Relaxed surfaces of BiYO3 (Pnma)

Miller indices refer to the conventional cell with roughly a = 6.2 Å, b = 8.4 Å, c = 5.7 Å. A slab's termination, or an adsorbate's site, needn't be the most stable one. Unless it was free, the lattice is the bulk crystal's, which may come from another functional.

A (010) slab (8 Bi, 24 O and 8 Y atoms), relaxed in r2SCAN:
40
Lattice="5.7539 0 0 0 6.2332 0 0 0 32.0909" pbc="T T F"
Bi 5.425 3.161 7.511
O 1.639 3.222 7.951
O 4.577 4.57 8.837
O 4.801 1.786 8.973
Y 2.903 3.035 9.675
Y 0.017 6.179 9.81
O 1.946 1.098 10.346
O 1.24 4.426 10.604
O 4.929 0.282 11.786
O 3.784 3.476 11.824
Bi 0.14 3.007 11.876
Bi 2.746 6.052 11.915
O 1.879 1.189 13.417
O 0.908 4.239 13.496
Y 5.71 0.045 13.95
Y 2.912 3.155 13.938
O 4.804 2.032 14.498
O 3.793 5.165 14.517
O 2.059 2.839 16.047
Bi 5.725 3.358 16.016
O 0.818 5.955 16.044
Bi 2.906 0.241 16.075
O 4.838 2.049 17.574
O 3.826 5.148 17.593
Y 2.921 3.161 18.141
Y 5.719 0.039 18.153
O 1.969 1.122 18.595
O 0.998 4.306 18.674
Bi 0.131 2.935 20.176
Bi 2.737 6.124 20.214
O 4.847 0.36 20.266
O 3.701 3.399 20.305
O 1.637 1.309 21.486
O 0.931 4.214 21.745
Y 2.86 3.063 22.281
Y 5.728 6.152 22.416
O 3.83 4.903 23.118
O 4.054 1.454 23.254
O 1.238 0.106 24.14
Bi 3.206 0.044 24.58

A (121) slab (16 Bi, 48 O and 16 Y atoms), relaxed in r2SCAN with the first 30 atoms held:
80
Lattice="8.4829 0 0 -0.6774 11.9157 0 0 0 26.6376" pbc="T T F"
Bi 2.539 3.022 11.702
O 7.055 0.78 11.763
Bi 6.683 2.946 11.777
Y 0.339 5.872 11.829
Y 4.58 5.872 11.829
Y 0 11.83 11.829
Y 4.241 11.83 11.829
Bi 2.478 8.798 11.882
O 2.106 10.965 11.896
Bi 6.621 8.723 11.957
O 6.686 5.8 12.694
O 0.682 7.951 12.723
O 5.068 9.982 12.872
O 1.492 1.684 13.03
O 4.092 3.928 12.967
O 3.765 7.06 13.608
O 1.166 4.817 13.671
O -0.488 10.679 13.766
O 4.575 0.794 13.914
O 7.055 2.944 13.943
Bi 7.12 0.022 14.681
O 2.474 9.696 14.742
Y 0.677 2.872 14.808
Y 4.919 2.872 14.808
Y 0.339 8.83 14.808
Y 4.58 8.83 14.808
Bi 2.102 11.862 14.756
Bi 2.718 5.723 14.936
Bi 7.058 5.798 14.861
O 6.686 7.965 14.874
O 3.499 1.318 7.744
O 0.352 10.804 7.961
O 8.091 4.721 8.073
O 3.98 6.723 8.185
O 6.341 9.257 8.191
Bi 6.549 5.968 8.652
Bi 2.171 5.901 8.796
Y 4.61 2.731 8.89
O 2.531 3.839 8.93
Y -0.007 8.901 8.891
Bi 6.48 11.392 8.871
Bi 2.001 11.766 8.925
O 6.724 2.056 8.98
Y 0.259 2.899 8.962
Y 4.345 8.712 8.966
O 2.1 8.777 9.667
O 4.654 10.825 9.846
O 1.194 1.055 9.951
O 5.453 4.73 9.981
O 7.875 7.005 10.056
O 7.579 10.179 10.531
O 4.142 1.786 10.823
O 5.022 7.844 10.816
O 0.035 3.76 10.994
O 2.446 5.989 10.95
O 5.223 4.985 15.643
O 2.811 2.756 15.688
O 0.236 0.9 15.822
O 1.115 6.959 15.815
O 5.484 10.481 16.107
O 5.866 1.74 16.582
O -0.196 4.014 16.657
O 4.064 7.689 16.687
O -0.073 9.835 16.792
O 2.48 11.884 16.97
Y 0.912 0.033 17.672
O 2.727 4.906 17.708
Y 4.999 5.846 17.676
Y 0.647 6.013 17.747
O 7.017 6.689 17.658
Bi 2.579 8.895 17.713
Y 4.587 11.759 17.747
Bi 3.087 2.844 17.842
Bi 6.583 9.268 17.767
Bi 7.191 2.776 17.986
O 6.722 11.403 18.447
O 1.278 2.021 18.453
O 5.649 4.024 18.565
O 4.228 9.857 18.677
O 1.759 7.427 18.894

A (101) slab (12 Bi, 36 O and 12 Y atoms), relaxed in r2SCAN with the first 28 atoms held:
60
Lattice="8.3954 0 0 0 8.4829 0 0 0 28.3461" pbc="T T F"
Bi 2.099 1.363 11.878
O 4.761 2.737 11.991
O 7.833 2.737 11.991
Bi 2.099 5.703 11.985
Bi 6.297 5.328 12.134
O 0.563 8.294 12.127
O 3.635 8.294 12.127
Bi 6.297 1.185 12.24
O 6.297 7.123 13.328
O 0.563 5.331 13.512
O 3.635 5.331 13.512
O 2.099 2.41 13.763
Y 0 3.225 14.173
Y 4.198 3.225 14.173
Y 0 7.467 14.173
Y 4.198 7.467 14.173
O 6.297 4.04 14.583
O 4.761 1.12 14.834
O 7.833 1.12 14.834
O 2.099 7.81 15.018
Bi 2.099 5.266 16.106
Bi 2.099 1.123 16.212
O 4.761 6.64 16.219
O 7.833 6.64 16.219
Bi 6.297 0.748 16.362
O 0.563 3.713 16.355
O 3.635 3.713 16.355
Bi 6.297 5.087 16.468
Bi 2.099 5.492 7.489
Bi 2.099 2.003 7.896
O 0.785 3.962 7.924
O 3.412 3.962 7.924
O 2.099 6.899 9.1
O 0.666 1.406 9.318
O 3.532 1.406 9.318
O 6.297 3.459 9.495
Y 4.323 3.579 9.958
Y 8.27 3.579 9.958
Y 4.211 7.822 10.073
Y 8.383 7.822 10.073
O 6.297 0.017 10.344
O 4.653 5.781 10.693
O 7.94 5.781 10.693
O 2.099 3.894 10.928
O 6.297 2.557 17.418
O 0.456 0.67 17.653
O 3.742 0.67 17.653
O 2.099 6.434 18.002
Y 0.013 7.112 18.273
Y 4.185 7.112 18.273
Y 0.125 2.872 18.388
Y 4.072 2.872 18.388
O 2.099 2.992 18.851
O 4.863 5.045 19.028
O 7.73 5.045 19.028
O 6.297 8.035 19.246
O 4.983 2.489 20.422
O 7.61 2.489 20.422
Bi 6.297 4.448 20.45
Bi 6.297 0.959 20.857

A (110) slab (12 Bi, 36 O and 12 Y atoms), relaxed in r2SCAN:
60
Lattice="5.7539 0 0 0 10.4564 0 0 0 30.6167" pbc="T T F"
Bi 0.031 0.164 7.723
O 0.414 2.186 7.9
O 3.794 0.294 8.247
O 4.877 8.013 8.612
Y 3.002 8.918 9.191
Y 0.068 3.694 9.306
O 1.01 10.189 9.614
O 2.004 7.038 9.949
Bi 2.802 1.752 10.123
O 1.944 3.839 10.309
O 4.825 5.393 10.282
Bi 5.703 7.394 10.421
O 4.862 2.24 10.631
O 3.788 9.72 11.062
Y 2.888 5.563 11.428
Y 0.002 0.351 11.612
O 1.962 1.411 12.111
O 0.866 8.961 12.592
Bi 0.085 3.792 12.744
O 0.999 5.769 12.821
O 3.777 7.183 12.842
O 3.734 4.112 13.074
Bi 2.936 9.205 13.068
O 4.838 1.091 13.534
Y 2.907 2.192 14.031
Y 5.752 7.418 14.016
O 0.984 3.332 14.66
O 2.056 0.348 15.088
Bi 2.824 5.654 15.075
O 1.947 7.693 15.245
O 4.823 9.028 15.371
Bi 5.701 0.61 15.542
O 4.933 5.917 15.529
O 3.861 2.932 15.957
Y 0.03 4.072 16.585
Y 2.875 9.303 16.6
O 1.961 5.174 17.083
O 0.857 2.152 17.543
Bi 0.059 7.516 17.549
O 3.876 0.496 17.795
O 0.9 9.538 17.775
Bi 2.962 2.472 17.873
O 3.743 7.759 18.024
O 4.839 4.854 18.506
Y 2.879 5.913 19.004
Y 0.011 0.702 19.188
O 0.911 7.001 19.554
O 1.985 4.024 19.986
Bi 2.826 9.326 20.196
O 1.948 0.871 20.334
O 4.821 2.425 20.308
Bi 5.679 4.512 20.494
O 4.881 9.683 20.668
O 3.887 6.532 21.003
Y 2.945 2.57 21.31
Y 0.126 7.803 21.426
O 2 8.707 22.005
O 0.917 5.97 22.369
O 3.291 4.079 22.717
Bi 2.908 6.1 22.894

A (112) slab (20 Bi, 60 O and 20 Y atoms), relaxed in r2SCAN with the first 36 atoms held:
100
Lattice="10.4564 0 0 -3.0249 11.5453 0 0 0 27.3834" pbc="T T F"
Bi 6.801 4.483 11.491
O 5.966 8.379 11.567
O 4.108 5.715 11.954
Y 3.37 3.566 12.102
Y 1.858 9.338 12.102
O 2.633 1.416 12.251
O -2.25 10.298 12.638
Bi -0.06 2.648 12.713
Bi -1.798 8.159 12.864
O -0.216 5.628 13.148
O 7.105 5.882 13.104
O 2.074 11.374 13.163
Y 6.741 1.396 13.35
O 5.247 3.13 13.338
Y 5.228 7.169 13.35
O 5.21 11.208 13.361
O 8.382 2.964 13.536
O 3.352 8.456 13.595
O 0.216 8.71 13.551
Bi 1.798 6.179 13.835
Bi 3.085 0.144 13.986
O 2.25 4.04 14.061
O 0.392 1.377 14.448
Y 8.599 5 14.597
Y 7.086 10.772 14.597
O 6.348 8.622 14.745
O 4.491 5.959 15.133
Bi 3.655 9.855 15.208
Bi 4.943 3.82 15.359
O 6.524 1.289 15.642
O 3.389 1.543 15.599
O -1.641 7.035 15.658
Y 1.512 2.83 15.844
Y 0 8.603 15.844
O -1.494 10.336 15.832
O 1.494 6.869 15.855
Bi 8.985 5.115 7.25
Bi 0.326 0.187 7.854
O 8.213 6.88 7.87
O -0.239 2.431 8.139
O 7.535 3.863 8.16
O 1.996 9.525 8.237
O 3.717 5.491 8.316
Y 5.391 4.241 8.514
Y 3.922 10.334 8.481
O 8.826 0.086 8.624
O 6.323 1.106 8.554
O 0.112 5.216 8.631
Bi 1.575 3.428 8.724
O 5.158 8.544 8.732
O 1.885 1.14 9.042
Bi 0.344 8.754 9.172
O -2.391 10.109 9.307
Y 8.4 2.141 9.43
Y 7.19 7.951 9.416
O 6.078 5.89 9.827
Bi 3.977 6.916 9.855
Bi 5.127 0.995 10.228
O 4.557 3.119 10.155
O 1.389 7.55 10.69
O 0.321 10.196 10.742
O 3.521 10.256 10.706
O 1.512 3.996 10.796
O 8.809 4.102 10.842
Y -0.095 5.698 10.79
O -1.541 7.467 10.885
Y -1.493 11.508 10.87
O 10.02 1.247 11.194
O 6.905 1.715 11.194
Bi 5.618 10.491 11.324
Bi 8.527 1.87 16.147
O 6.984 4.351 16.063
O -0.345 4.135 16.232
Bi 6.716 7.36 16.365
O 1.685 9.931 16.531
O 5.894 11.287 16.477
O 4.47 8.58 16.793
Y 3.385 6.676 17.073
Y 4.951 0.75 17.224
O 2.451 4.413 17.331
O 0.737 1.553 17.545
Bi 0.192 5.339 17.917
Bi -1.673 11.044 17.877
O -0.415 8.552 18.15
O 8.113 2.472 18.241
O 5.055 2.746 18.227
Y 6.834 4.261 18.193
O 6.972 8.629 18.164
Y 5.344 10.269 18.299
O 3.277 0.079 18.422
O 4.863 5.437 18.467
O 3.296 10.943 18.478
O 2.385 7.536 18.747
O 8.323 5.795 18.779
Bi 1.654 9.486 18.848
Bi 3.533 3.916 19.055
Y -0.515 1.982 19.241
Y -1.953 7.799 19.264
O 0.403 3.936 19.445
O 6.631 11.439 19.597

A (212) slab (24 Bi, 72 O and 24 Y atoms), relaxed in r2SCAN with the first 52 atoms held:
120
Lattice="8.4829 0 0 3.9028 17.315 0 0 0 29.2436" pbc="T T F"
Bi 2.539 0.531 11.884
Bi 6.683 0.505 11.987
O 6.686 6.402 12.05
O 9.165 13.421 12.265
O 4.092 1.96 12.5
O 1.166 3.084 12.644
Y 4.58 11.18 12.572
Y 8.822 11.18 12.572
O 8.478 8.938 12.879
O 10.957 15.957 13.093
Bi 7.058 4.539 13.157
Bi 2.718 4.513 13.26
O 9.648 6.063 13.394
O 6.686 11.564 13.35
O 3.765 13.115 13.482
Y 4.58 15.25 13.597
Y 8.822 15.25 13.597
O 1.492 0.071 13.712
O 7.055 1.621 13.844
O 4.092 7.122 13.8
Bi 2.539 8.672 13.934
Bi 6.683 8.646 14.037
O 6.686 14.543 14.1
O 5.263 4.248 14.315
Y 0.677 2.006 14.622
Y 4.919 2.006 14.622
O 4.092 10.101 14.55
O 9.648 11.226 14.694
O 8.478 17.079 14.929
O 7.055 6.784 15.143
Bi 7.058 12.681 15.207
Bi 11.201 12.655 15.31
O 2.783 2.39 15.4
O 9.648 14.205 15.444
O 8.345 3.941 15.532
Y 4.919 6.077 15.647
Y 9.16 6.077 15.647
O 9.975 8.212 15.762
O 4.092 15.263 15.85
O 7.055 9.763 15.894
Bi 11.022 16.814 15.984
Bi 6.683 16.788 16.087
O 2.783 5.369 16.15
O 5.263 12.389 16.365
O 8.672 0.927 16.6
O 5.746 2.052 16.744
Y 4.919 10.147 16.672
Y 9.16 10.147 16.672
O 4.575 7.906 16.979
O 7.055 14.925 17.193
Bi 3.155 3.507 17.257
Bi 7.298 3.481 17.36
Bi 6.787 1.411 7.603
O 11.359 16.862 7.816
Bi 2.22 1.652 8.053
O 8.635 2.19 8.401
O 6.22 17.114 8.952
O 5.283 1.284 9.102
O 7.442 14.394 9.278
Y 8.475 16.179 9.546
Y 4.126 16.327 9.576
O 2.586 2.645 9.789
Bi 6.524 10.189 9.83
O 8.568 8.893 10.034
Bi 10.564 9.54 9.953
O 10.51 15.502 10.144
O 8.944 5.235 10.398
Y 8.863 3.212 10.544
O 5.248 11.934 10.519
O 7.913 11.559 10.557
Y 4.634 3.053 10.684
O 8.5 0.678 10.916
O 2.592 7.829 10.987
Bi 6.774 13.474 11.02
Bi 11.084 13.751 11.249
O 6.705 3.221 11.301
O 4.614 14.961 11.258
O 3.924 4.96 11.432
O 5.413 9.238 11.384
Y 8.834 7.037 11.456
Y 4.622 7.062 11.691
O 10.883 10.754 11.667
O 8.002 16.329 11.676
O 2.798 10.588 17.421
O 5.681 4.981 17.492
O 8.307 12.133 17.544
Y 9.145 14.257 17.59
O 8.503 5.969 17.781
O 9.854 16.405 17.772
O 3.203 0.716 17.885
Bi 7.069 7.637 17.944
Y 4.896 14.3 17.859
O 11.151 13.43 18.11
O 1.333 3.293 18.291
Bi 2.695 7.646 18.534
O 8.626 9.082 18.534
Y 5.261 0.984 18.595
Y 1.005 0.831 18.693
O 5.836 10.051 18.747
O 4.611 16.16 18.69
O 3.212 5.609 19.236
Bi 3.088 11.665 19.283
Bi 7.211 11.664 19.431
O 5.653 13.004 19.416
O 7.318 1.505 19.493
Y 5.256 5.004 19.618
Y 9.437 5.158 19.699
O 6.029 7.045 19.816
O 4.341 2.783 20.061
O 7.338 4.257 20.228
O 3.251 8.977 20.155
O 9.758 11.331 20.205
O 9.627 7.173 20.278
Y 5.435 8.958 20.563
Y 9.223 9.249 20.669
O 1.397 1.293 20.882
Bi 7.926 2.504 21.239
O 7.236 9.635 21.383
O 1.379 3.857 21.493
Bi 2.916 2.475 21.624

A (001) slab (8 Bi, 24 O and 8 Y atoms), relaxed in r2SCAN:
40
Lattice="6.2332 0 0 0 8.3954 0 0 0 25.8163" pbc="T T F"
O 1.276 0.555 7.782
O 1.276 3.643 7.782
Bi 0.091 6.297 8.112
Bi 6.221 2.099 8.251
O 2.208 6.297 8.467
Y 2.999 4.211 8.88
Y 2.999 8.383 8.88
O 5.245 4.852 9.344
O 5.245 7.741 9.344
O 3.465 2.099 9.573
O 0.275 2.099 10.4
O 2.079 4.638 10.787
O 2.079 7.956 10.787
Y 6.204 0.031 11.33
Y 6.204 4.166 11.33
Bi 3.319 6.297 11.558
Bi 2.909 2.099 11.664
O 5.922 6.297 12.214
O 4.277 0.563 12.445
O 4.277 3.635 12.445
O 1.161 0.563 13.372
O 1.161 3.635 13.372
O 2.805 6.297 13.602
Bi 6.026 2.099 14.152
Bi 0.202 6.297 14.259
Y 3.087 0.031 14.487
Y 3.087 4.166 14.487
O 5.195 4.638 15.03
O 5.195 7.956 15.03
O 3.391 2.099 15.416
O 0.348 2.099 16.243
O 2.128 4.852 16.472
O 2.128 7.741 16.472
Y 6.115 4.211 16.937
Y 6.115 8.383 16.937
O 5.325 6.297 17.349
Bi 3.104 2.099 17.565
Bi 3.208 6.297 17.704
O 4.393 0.555 18.035
O 4.393 3.643 18.035

A (232) slab (28 Bi, 84 O and 28 Y atoms), relaxed in r2SCAN with the first 57 atoms held:
140
Lattice="8.4829 0 0 3.2253 21.0431 0 0 0 28.4241" pbc="T T F"
Y 3.903 19.296 11.89
Y 8.144 19.296 11.89
O 5.395 6.072 11.985
O 5.068 9.264 12.175
Bi 10.345 16.456 12.167
O 1.166 2.468 12.34
Bi 6.005 16.392 12.252
O 5.263 0.437 12.481
O 6.377 14.245 12.546
O 2.474 7.449 12.71
Y 4.241 13.398 12.734
Y 8.483 13.398 12.734
O 6.008 19.347 12.757
O 2.106 12.551 12.921
O 8.478 5.316 12.986
O 4.092 3.285 13.127
Bi 2.478 10.404 13.215
Bi 6.621 10.34 13.3
O 3.415 17.532 13.292
O 11.571 20.723 13.482
Y 4.58 7.5 13.577
Y 8.822 7.5 13.577
O 9.298 15.32 13.671
Bi 6.683 4.596 13.939
Bi 2.539 4.66 13.854
O 8.971 18.512 13.862
O 5.068 11.715 14.027
O 7.055 2.45 14.232
O 9.165 9.684 14.168
Y 0.677 1.602 14.42
Y 4.919 1.602 14.42
O 6.686 7.551 14.443
O 6.377 16.697 14.397
O 2.783 0.755 14.608
O 3.898 14.563 14.673
O 7.995 12.532 14.814
Bi 6.381 19.651 14.901
O 4.092 5.736 14.978
Bi 10.524 19.587 14.987
O 3.765 8.928 15.169
Y 4.241 16.747 15.264
Y 8.483 16.747 15.264
O 1.492 3.524 15.358
O 1.166 6.716 15.549
Bi 6.442 13.908 15.541
Bi 10.585 13.843 15.626
O 8.971 20.963 15.714
O 2.474 11.697 15.919
O 4.585 18.932 15.854
O 7.055 4.901 16.084
Y 4.58 10.85 16.107
Y 8.822 10.85 16.107
O 10.589 16.798 16.13
O 6.686 10.002 16.295
O 4.575 2.768 16.36
O 0.189 0.736 16.5
Bi 7.058 7.856 16.588
O 2.586 0.464 7.755
O 3.321 19.526 8.217
O 7.325 17.497 8.283
Y 0.59 0.623 8.527
O 2.825 14.176 8.488
Bi 5.815 18.893 8.714
Y 4.391 0.779 8.769
Bi 9.973 18.896 8.904
O 8.898 11.79 9
O 6.578 0.613 9.133
Y 3.899 15.764 9.434
O 10.302 16.797 9.363
O 6.349 10.258 9.493
Y 8.104 15.953 9.453
O 8.644 2.411 9.644
O 6.041 14.954 9.635
O 3.926 7.84 9.803
Bi 6.464 12.697 9.875
Bi 2 12.889 9.856
O 8.038 5.906 9.967
O 7.235 20.053 9.965
O 3.746 2.269 10.166
Y 8.418 10.114 10.226
Y 4.363 9.93 10.27
O 4.77 17.797 10.306
Bi 6.521 7.187 10.478
Bi 2.142 7.151 10.577
O 4.433 20.988 10.552
O 8.928 14.175 10.684
Y 8.814 4.12 10.905
O 2.528 5.08 10.912
O 4.67 12.157 10.896
O 10.258 19.168 11.029
Bi 7.18 1.288 11.146
Y 4.556 4.08 11.15
O 2.088 10.044 11.078
O 6.609 3.383 11.333
O 7.839 17.043 11.375
O 3.45 15.084 11.483
Bi 2.693 1.079 11.667
O 7.888 8.383 11.701
O 7.575 11.569 11.734
O 8.018 14.951 16.581
Bi 2.731 7.778 16.664
Y 4.939 4.968 16.849
Y 9.112 4.988 17.032
O 7.63 18.157 16.978
Bi 2.72 2.126 17.112
O 5.478 12.665 17.174
O 5.132 15.92 17.242
Bi 7.051 2.092 17.315
O 9.616 9.128 17.409
O 3.118 0.049 17.547
O 5.23 7.174 17.46
Y 4.234 20.046 17.704
Y 8.502 20.233 17.727
O 2.856 4.859 17.839
O 2.468 14.205 17.846
O 8.41 12.117 17.943
O 10.562 19.163 17.93
O 4.118 9.951 18.156
Bi 10.883 17.092 18.257
O 8.338 3.433 18.483
Y 8.711 14.311 18.507
Bi 6.535 17.098 18.452
Y 4.568 14.147 18.604
O 6.296 0.771 18.687
O 8.316 6.249 18.773
O 5.468 4.203 18.86
O 5.154 18.56 18.899
Bi 2.597 11.234 19.008
Bi 6.562 11.703 18.972
O 9.091 16.405 19.012
Y 5.037 8.251 19.379
Y 9.175 8.364 19.436
O 7.065 8.99 19.373
O 6.714 13.863 19.377
O 2.852 7.24 19.508
O 4.232 12.385 19.793
Bi 7.154 4.853 19.911
Bi 3.534 5.289 19.891
O 5.397 6.321 20.397
O 1.878 9.888 20.382

A (221) slab (20 Bi, 60 O and 20 Y atoms), relaxed in r2SCAN with the first 39 atoms held:
100
Lattice="10.4564 0 0 3.7157 12.5489 0 0 0 27.486" pbc="T T F"
O 3.241 5.28 11.624
O 6.377 5.102 11.811
O 5.099 12.464 12.019
O 7.133 1.924 12.128
O 11.231 11.287 12.239
Bi 6.68 7.187 12.271
O 8.235 12.449 12.277
Y 8.253 3.923 12.381
Y 4.883 10.197 12.381
Bi 9.826 0.659 12.491
O 11.987 7.946 12.486
O 8.991 9.108 12.523
O 9.373 5.922 12.635
O 4.666 7.931 12.743
O 10.13 2.743 12.952
O 2.809 2.566 13.138
Bi 4.822 3.418 13.361
Y 6.395 0.287 13.529
Y 3.025 6.561 13.529
Bi 11.684 9.704 13.696
O 3.241 10.557 13.919
O 6.377 10.379 14.105
O 11.84 5.191 14.314
O 7.133 7.2 14.422
O 7.516 4.015 14.534
O 4.519 5.176 14.571
Bi 6.68 12.463 14.566
Y 1.167 2.925 14.676
Y 8.253 9.199 14.676
O 8.272 0.674 14.78
O 5.275 1.835 14.818
Bi 9.826 5.935 14.786
O 9.373 11.198 14.93
O 0.951 0.658 15.038
O 10.13 8.02 15.247
O 2.809 7.842 15.433
Bi 4.822 8.694 15.656
Y 6.395 5.563 15.823
Y 13.481 11.838 15.823
O 6.041 9.957 7.788
O 0.863 0.704 7.895
Bi 8.582 5.275 8.71
O 6.64 4.685 8.773
Bi 5.157 11.479 8.898
Y 10.375 2.076 9.121
Y 6.411 8.338 9.078
O 4.838 7.056 9.603
O 8.248 7.118 9.696
O 6.98 12.272 9.694
O 10.062 12.355 9.812
O 11.182 9.085 9.934
Bi 6.655 1.852 10.009
Y 4.952 4.964 10.128
O 11.248 6.142 10.131
O 1.593 2.776 10.189
O 9.099 3.833 10.172
Y 11.88 11.136 10.23
O 9.336 0.638 10.322
Bi 2.579 7.969 10.392
O 4.754 2.655 10.492
O 6.433 9.606 10.84
O 3.259 9.995 10.819
Bi 8.381 10.936 10.796
Y 3.006 1.348 11.172
Y 9.92 7.65 11.182
Bi 11.644 4.543 11.441
Bi 7.994 2.435 15.96
O 9.968 3.403 16.22
O 11.775 10.516 16.469
O 2.59 3.033 16.587
O 7.39 9.276 16.792
O 4.48 10.459 16.79
O 7.169 12.503 16.809
Y 4.601 1.923 16.856
Bi 2.92 5.202 16.975
O 8.224 6.004 17.114
O 5.198 7.102 17.052
Y 11.692 8.28 17.13
Bi 9.878 11.157 17.113
O 5.462 3.988 17.209
O 9.483 0.818 17.4
O 11.359 5.98 17.557
O 6.396 0.991 17.812
Y 6.183 10.813 18.001
Bi 0.941 1.405 18.122
Y 9.65 4.566 18.09
O 9.889 9.056 18.071
Bi 7.996 7.917 18.347
O 2.825 8.871 18.807
O 7.783 3.557 18.906
O 3.64 5.399 18.957
Y 8.182 1.346 19.073
Y 4.643 7.428 19.11
O 4.656 11.988 19.214
O 10.245 2.658 19.267
Bi 5.758 4.221 19.342
O 6.1 9.083 19.27
O 6.335 6.14 19.673
O 12.081 11.884 19.842
Bi 3.177 10.603 20.061

A (212) slab (24 Bi, 72 O and 24 Y atoms), relaxed in r2SCAN with the first 46 atoms held:
120
Lattice="8.4829 0 0 3.9028 17.315 0 0 0 28.3063" pbc="T T F"
O 5.746 2.052 11.75
O 4.575 7.906 11.985
O 7.055 14.925 12.2
Bi 3.155 3.507 12.263
Bi 7.298 3.481 12.366
O 5.746 5.031 12.5
O 2.783 10.532 12.456
O 8.345 12.082 12.588
Y 4.919 14.218 12.703
Y 9.16 14.218 12.703
O 9.975 16.353 12.818
O 3.152 0.589 12.95
O 8.672 6.09 12.906
Bi 7.12 7.64 13.04
Bi 2.78 7.614 13.143
O 11.266 13.511 13.207
O 1.36 3.215 13.421
Y 1.016 0.974 13.728
Y 5.258 0.974 13.728
O 8.672 9.069 13.656
O 5.746 10.193 13.8
O 4.575 16.047 14.035
O 3.152 5.751 14.25
Bi 3.155 11.648 14.313
Bi 7.298 11.622 14.416
O 7.363 1.358 14.506
O 4.443 2.909 14.638
O 5.746 13.172 14.55
Y 5.258 5.044 14.753
Y 9.499 5.044 14.753
O 6.073 7.18 14.868
O 3.152 8.73 15
O 8.672 14.231 14.956
Bi 7.12 15.781 15.09
Bi 11.263 15.755 15.193
O 7.363 4.337 15.256
O 9.843 11.357 15.471
O 8.672 17.21 15.706
O 1.843 1.02 15.85
Y 5.258 9.115 15.778
Y 9.499 9.115 15.778
O 9.155 6.873 16.085
O 3.152 13.893 16.3
Bi 7.735 2.475 16.363
Bi 3.396 2.448 16.466
O 7.363 9.499 16.556
O 1.127 3.534 8.114
Bi 2.615 4.957 8.378
O 3.483 13.261 8.371
Bi 7.27 4.185 8.472
O 9.699 6.43 8.51
O 10.892 15.997 8.624
Y 4.46 15.232 8.697
O 7.094 2.121 8.793
Y 8.945 15.301 8.824
O 5.323 17.24 8.818
Bi 2.586 8.92 8.941
O 4.342 7.424 8.986
Bi 6.174 8.7 9.048
O 6.74 14.445 9.081
O 5.258 4.181 9.407
Y 0.846 1.824 9.474
O 4.338 9.991 9.607
Y 5.041 1.979 9.747
O 9.963 10.894 9.66
O 8.464 17.075 9.905
O 6.936 6.912 10.032
Bi 11.283 12.521 10.13
Bi 7.16 12.739 10.314
O 2.894 2.257 10.433
O 8.131 4.184 10.428
O 9.379 13.911 10.407
Y 9.062 6.301 10.614
O 2.706 5.226 10.659
Y 4.952 6.054 10.659
O 10.068 8.291 10.714
O 6.964 9.737 10.791
O 4.123 15.314 10.899
Bi 11.112 16.877 10.999
Bi 6.617 16.835 11.064
O 5.365 12.429 11.394
O 0.272 1.029 11.562
Y 9.179 10.145 11.67
Y 4.921 10.173 11.776
O 1.88 4.012 16.513
O 4.435 11.001 16.649
Y 5.197 13.087 16.785
O 4.797 5.035 16.899
Y 9.501 13.196 16.878
O 11.594 17.03 16.924
O 6.243 15.146 16.981
Bi 3.211 6.539 17.066
O 7.368 12.386 17.269
O 5.956 2.127 17.525
Bi 7.38 6.561 17.454
O 4.725 7.981 17.649
Y 9.435 17.261 17.746
Y 1.172 0.141 17.894
O 10.316 9.225 17.851
O 7.781 4.634 18.245
O 9.788 15.094 18.184
Bi 7.644 10.528 18.414
O 0.59 1.978 18.622
O 7.368 17.02 18.636
Y 1.434 3.932 18.731
Bi 3.575 10.706 18.688
O 10.361 12.402 18.748
O 3.468 3.256 18.842
Y 5.446 4.083 18.785
O 2.139 6.139 18.895
O 4.553 13.068 18.871
Bi 6.726 15.086 19.11
O 7.777 7.921 19.199
O 5.784 10.201 19.236
O 4.79 15.805 19.376
Bi 11.359 14.181 19.486
Y 10.005 8.043 19.588
O 5.491 5.923 19.772
Y 5.341 7.999 19.77
O 3.372 8.788 20.34

A (201) slab (16 Bi, 48 O and 16 Y atoms), relaxed in r2SCAN with the first 33 atoms held:
80
Lattice="8.3954 0 0 0 13.0874 0 0 0 26.2553" pbc="T T F"
O 6.297 5.506 11.197
O 4.761 0.924 11.349
O 7.833 0.924 11.349
Bi 2.099 12.674 11.685
O 4.761 8.339 11.821
O 7.833 8.339 11.821
Y 0 6.105 11.885
Y 4.198 6.105 11.885
O 0.563 3.87 11.95
O 3.635 3.87 11.95
Bi 6.297 12.622 12.086
O 0.563 11.285 12.422
O 3.635 11.285 12.422
O 2.099 6.703 12.574
O 2.099 1.187 13.131
Bi 2.099 8.788 13.124
Y 0 2.091 13.256
Y 4.198 2.091 13.256
O 6.297 2.994 13.38
Bi 6.297 8.481 13.387
O 6.297 10.566 13.937
O 4.761 5.983 14.089
O 7.833 5.983 14.089
Bi 2.099 4.646 14.426
O 4.761 0.311 14.561
O 7.833 0.311 14.561
Y 0 11.164 14.626
Y 4.198 11.164 14.626
O 0.563 8.929 14.69
O 3.635 8.929 14.69
Bi 6.297 4.594 14.826
O 0.563 3.257 15.163
O 3.635 3.257 15.163
O 2.099 5.097 7.369
O 6.297 5.866 7.693
Y -0.001 5.056 7.974
Y 4.198 5.056 7.974
Bi 6.297 11.473 8.385
O 6.297 0.588 8.485
O 4.781 8.97 8.689
O 7.812 8.97 8.689
Bi 2.099 7.639 8.79
O 4.652 3.303 9.111
O 7.941 3.303 9.111
O 0.025 11.917 9.126
O 4.172 11.917 9.126
Bi 6.297 7.642 9.246
Y 4.252 0.971 9.258
Y 8.341 0.971 9.258
O 0.597 6.303 9.638
O 3.6 6.303 9.638
O 2.099 1.643 9.7
O 2.099 9.158 10.236
Bi 2.099 3.693 10.414
Y 0.063 10.066 10.489
Y 4.135 10.066 10.489
O 6.297 10.978 10.538
Bi 6.297 3.441 10.677
O 2.099 11.392 15.639
O 2.099 6.251 15.889
Bi 2.099 0.64 16.134
Y 4.231 7.301 16.113
Y 8.362 7.301 16.113
O 6.297 8.21 16.209
Bi 6.297 0.34 16.272
O 4.944 11.225 16.652
O 7.649 11.225 16.652
O 6.297 2.649 16.835
Y 0.019 3.177 17.297
Y 4.178 3.177 17.297
O 0.493 1.06 17.376
O 3.704 1.06 17.376
O 4.208 5.439 17.389
O 8.385 5.439 17.389
O 0.644 8.68 17.617
O 3.554 8.68 17.617
Bi 6.297 9.934 17.557
Bi 2.099 10.128 17.648
O 2.099 3.671 18.065
Bi 2.099 5.753 18.129
